Relaxed structures from a DFT study of interstitial H in amorphous In-Ga-Zn oxide (In:Ga:Zn = 2:1:1)

They can include metastable forms and reference structures, such as a clean host or a free molecule. Learned potentials proposed many of the starting structures, and made any amorphous part.

A periodic cell (Ga18HIn36O99Zn18, charge -1), relaxed in HSE06:
172
Lattice="13.0742 0 0 0 13.0742 0 0 0 13.0742" pbc="T T T"
Zn 1.435 5.041 0.086
O 8.479 6.025 0.136
Zn 12.928 10.46 0.115
O 0.918 3.1 0.189
In 3.342 9.35 0.199
Zn 7.875 4.233 0.359
O 8.301 2.212 0.51
O 9.327 9.904 0.533
O 2.984 0.466 0.602
O 11.104 1.804 0.683
In 6.167 1.916 0.718
O 0.171 6.453 0.685
O 5.849 7.37 0.708
Zn 2.733 2.512 0.844
Ga 10.643 8.706 0.796
O 12.874 12.345 1.002
O 2.892 7.528 1.052
Zn 1.748 12.153 1.051
In 4.342 6.022 1.213
O 2.843 4.57 1.343
O 6.864 10.999 1.533
O 6.497 3.864 1.626
O 12.206 9.375 1.574
O 10.261 12.465 1.646
In 12.569 2.935 1.748
O 11.271 4.563 1.886
Ga 11.844 6.28 1.862
Zn 8.495 6.876 1.912
In 5.889 9.136 1.931
In 9.383 1.252 2.036
O 4.056 10.188 1.958
Zn 8.756 11.159 2.013
O 10.385 7.386 2.076
O 5.494 1.082 2.406
Zn 1.628 7.162 2.454
O 2.501 2.106 2.803
In 3.64 0.352 2.885
O 7.489 8.25 2.855
O 2.267 11.886 2.943
In 11.921 12.499 2.903
O 4.808 5.235 3.133
O 8.153 0.143 3.329
O 12.663 1.386 3.286
Zn 10.012 4.336 3.345
O 8.342 5.364 3.308
O 0.635 3.912 3.413
In 2.871 4.191 3.401
Ga 6.521 4.489 3.373
O 12.84 6.766 3.411
Ga 3.252 9.672 3.543
O 9.93 2.454 3.589
O 1.594 8.807 3.621
In 12.561 9.07 3.631
O 4.68 8.473 3.781
O 9.16 10.515 3.796
O 2.584 6.239 4.003
O 12.931 11.164 4.039
In 6.554 1.116 4.233
Ga 7.986 9.224 4.315
Ga 1.159 2.083 4.364
Ga 12.918 5.178 4.525
O 6.541 3.148 4.642
O 4.699 0.168 4.766
In 4.573 6.708 4.797
Ga 1.576 11.797 4.75
O 11.165 4.79 4.885
O 6.428 5.811 5.03
Ga 8.202 6.187 5.012
O 10.843 12.768 4.978
O 1.89 0.514 5.126
In 11.171 1.765 5.07
In 8.744 12.08 5.117
O 2.683 3.086 5.205
O 3.207 10.677 5.152
O 8.801 7.867 5.269
Zn 1.731 7.36 5.42
O 6.825 10.223 5.404
O 11.671 9.161 5.484
Zn 5.109 11.52 5.538
O 12.962 2.548 5.745
O 7.331 0.236 5.994
Zn 3.577 1.336 5.976
O 0.86 5.646 5.989
In 11.748 11.183 6.147
O 8.48 5.024 6.398
O 0.718 11.362 6.44
Zn 2.547 4.551 6.467
O 4.241 5.462 6.504
In 6.306 4.051 6.553
O 9.629 10.761 6.672
O 10.198 2.319 6.836
In 10.416 4.473 6.776
In 10.094 8.584 6.789
In 2.83 9.237 6.871
O 4.987 2.352 7.077
O 4.846 8.256 7.153
H 0.535 6.168 7.339
O 10.452 6.537 7.446
In 6.441 9.562 7.4
O 5.31 11.333 7.431
Zn 6.511 1.001 7.573
In 0.19 2.797 7.767
O 3.181 0.344 7.907
O 7.634 2.683 8.04
O 8.22 8.292 8.009
In 1.379 12.358 8.09
O 2.111 3.596 8.155
O 11.822 4.22 8.24
O 6.554 5.352 8.236
Zn 8.405 6.249 8.17
O 0.463 6.516 8.287
In 4.874 6.516 8.296
O 0.171 0.932 8.432
Ga 9.266 1.806 8.351
O 11.454 8.727 8.464
O 2.801 10.591 8.454
Zn 9.449 11.566 8.457
O 11.376 11.833 8.517
Ga 11.781 6.927 8.656
O 8.53 0.14 8.799
Ga 4.278 12.06 8.765
In 3.788 2.226 8.875
O 5.522 0.438 9.267
O 3.16 6.177 9.329
In 1.407 5.114 9.542
O 6.582 9.848 9.501
O 10.591 2.106 9.708
O 8.956 5.144 9.695
In 7.234 3.88 9.764
Ga 8.198 8.992 9.774
O 0.554 11.577 9.836
In 11.914 0.275 9.869
O 5.056 3.538 9.894
In 11.979 10.155 9.85
O 9.521 10.255 9.972
Ga 11.435 3.987 10.072
O 0.191 3.58 10.256
O 11.693 6.106 10.321
O 5.347 7.29 10.425
In 7.171 0.236 10.507
In 2.043 10.339 10.561
O 3.723 11.791 10.57
O 2.746 1.788 10.662
O 0.407 8.906 10.714
Zn 5.226 9.294 10.734
O 7.857 2.135 10.864
Ga 3.447 6.846 11.015
O 8.282 7.68 11.017
O 3.278 8.706 11.226
Zn 0.993 2.243 11.429
O 1.599 6.061 11.448
In 9.769 6.144 11.454
O 12.854 0.788 11.604
Ga 4.897 3.989 11.64
O 10.269 0.086 11.745
O 10.513 4.07 11.681
O 7.662 11.677 11.671
In 3.821 0.442 11.781
O 6.693 4.602 11.772
In 12.935 7.257 11.781
O 11.642 10.812 11.828
In 9.701 2.155 11.856
In 9.609 11.1 11.94
In 6.687 6.739 11.981
O 4.168 5.578 12.191
O 10.987 7.662 12.39
O 5.806 0.173 12.478
O 5.276 10.018 12.541
O 4.483 2.616 12.768
O 1.775 10.636 12.807
Ga 6.328 11.474 12.938
Ga 11.74 0.218 12.953

A periodic cell (Ga18In36O99Zn18), relaxed in r2SCAN:
171
Lattice="13.0742 0 0 0 13.0742 0 0 0 13.0742" pbc="T T T"
Zn 1.416 4.996 0.083
O 8.476 6.05 0.141
O 0.91 3.062 0.168
In 3.366 9.376 0.204
Zn 7.91 4.255 0.36
O 8.31 2.252 0.519
O 9.274 9.825 0.529
O 3.026 0.454 0.623
O 11.089 1.69 0.641
In 6.181 1.961 0.676
O 0.168 6.411 0.749
Zn 2.719 2.476 0.837
O 5.867 7.374 0.776
Ga 10.646 8.679 0.808
O 2.911 7.549 1.05
O 12.873 12.363 0.986
Zn 1.699 12.209 1.068
In 4.345 6.006 1.24
O 2.865 4.512 1.296
O 12.203 9.426 1.519
O 6.478 3.914 1.591
O 6.839 11.016 1.573
O 10.202 12.378 1.594
In 12.51 2.863 1.687
O 11.235 4.525 1.885
Zn 8.485 6.897 1.898
In 9.378 1.193 1.993
Ga 11.84 6.231 1.972
In 5.879 9.136 1.993
O 4.033 10.188 2.017
Zn 8.738 11.088 2.003
O 10.383 7.379 2.108
Zn 1.52 7.172 2.291
O 5.543 1.083 2.371
In 3.719 0.254 2.825
O 2.539 2.018 2.803
In 11.895 12.442 2.84
O 7.503 8.251 2.893
O 2.216 11.915 2.959
O 4.808 5.19 3.153
O 12.635 1.331 3.321
O 0.63 3.805 3.327
Zn 9.952 4.293 3.315
O 8.331 5.381 3.306
O 8.173 0.122 3.392
In 2.862 4.141 3.367
Ga 6.538 4.502 3.356
O 12.819 6.921 3.413
O 9.899 2.41 3.554
In 12.47 9.094 3.6
Ga 3.209 9.595 3.564
O 1.563 8.721 3.764
O 9.259 10.495 3.776
O 2.578 6.199 3.862
O 4.676 8.478 3.875
O 12.895 11.152 4.048
In 6.577 1.173 4.197
Ga 1.208 1.972 4.272
Ga 8.086 9.219 4.316
O 6.605 3.175 4.646
O 4.711 0.185 4.762
Ga 12.89 4.481 4.84
In 4.508 6.655 4.778
Ga 1.515 11.79 4.756
O 11.088 4.685 4.884
Zn 1.143 7.012 4.9
O 6.411 5.836 5.048
Ga 8.19 6.205 5.014
O 10.849 12.753 5.029
In 11.15 1.747 5.053
O 3.083 10.651 5.111
In 8.802 12.061 5.124
O 1.828 0.495 5.23
O 2.676 3.063 5.193
O 8.812 7.87 5.323
O 6.936 10.248 5.433
O 11.689 9.164 5.526
O 12.96 2.71 5.69
Zn 5.662 11.844 5.652
O 7.189 0.095 6.015
Zn 3.573 1.347 5.96
O 0.828 5.475 5.977
In 11.758 11.177 6.23
O 8.459 5.064 6.423
Zn 2.542 4.558 6.464
O 4.217 5.487 6.532
O 0.739 11.324 6.474
In 6.314 4.101 6.559
O 9.579 10.737 6.704
O 10.215 2.321 6.829
In 10.378 4.497 6.825
In 10.145 8.573 6.84
In 3.459 9.803 6.914
O 4.997 2.375 7.062
O 4.844 8.259 7.119
In 6.586 9.494 7.385
O 5.113 11.144 7.382
O 10.514 6.562 7.476
Zn 6.532 1.095 7.597
In 0.195 2.851 7.814
O 3.208 0.355 7.918
O 7.656 2.71 8.003
O 2.13 3.599 8.14
O 8.255 8.278 8.059
In 1.362 12.408 8.091
O 11.856 4.306 8.222
Zn 8.446 6.262 8.212
O 0.065 0.93 8.28
O 6.578 5.388 8.268
In 4.872 6.514 8.343
Ga 9.285 1.832 8.354
O 0.653 6.857 8.521
O 11.47 8.769 8.536
Zn 9.43 11.562 8.473
O 11.358 11.831 8.482
Ga 11.95 6.956 8.605
O 2.764 10.674 8.583
O 8.547 0.157 8.769
Ga 4.304 12.124 8.837
In 3.743 2.292 8.852
O 5.617 0.371 9.222
O 3.273 5.993 9.445
In 1.359 5.221 9.465
O 6.604 9.89 9.464
O 10.597 2.182 9.682
O 9.025 5.096 9.669
In 11.843 0.331 9.799
In 7.26 3.883 9.771
Ga 8.215 9.018 9.827
O 0.532 11.617 9.848
O 5.094 3.491 9.893
In 11.941 10.213 9.922
O 9.554 10.275 10.023
Ga 11.438 4.075 10.071
O 0.204 3.598 10.2
O 11.682 6.109 10.314
O 5.349 7.369 10.411
In 7.243 0.221 10.535
O 2.701 1.753 10.621
O 3.793 11.809 10.633
Zn 5.228 9.347 10.723
In 2.031 10.426 10.653
O 7.876 2.146 10.858
O 8.26 7.663 11.012
Ga 3.424 6.862 11.052
O 3.248 8.734 11.205
O 0.28 9.135 11.17
Zn 0.969 2.261 11.396
O 12.779 0.845 11.532
O 1.617 6.073 11.496
In 9.774 6.162 11.453
Ga 4.905 4.016 11.619
O 7.607 11.58 11.646
O 10.131 0.128 11.66
O 10.559 4.104 11.725
In 3.853 0.505 11.791
O 6.716 4.606 11.764
In 12.926 7.209 11.783
In 9.738 2.197 11.871
O 11.641 11.145 11.902
In 6.648 6.752 12.005
In 9.569 11.122 12.008
O 4.262 5.636 12.209
O 10.98 7.695 12.368
O 5.853 0.192 12.478
O 5.285 10.005 12.556
O 4.467 2.613 12.72
Ga 11.713 0.048 12.816
O 1.848 10.725 12.841
Zn 12.991 10.326 13.037
Ga 6.31 11.48 12.962
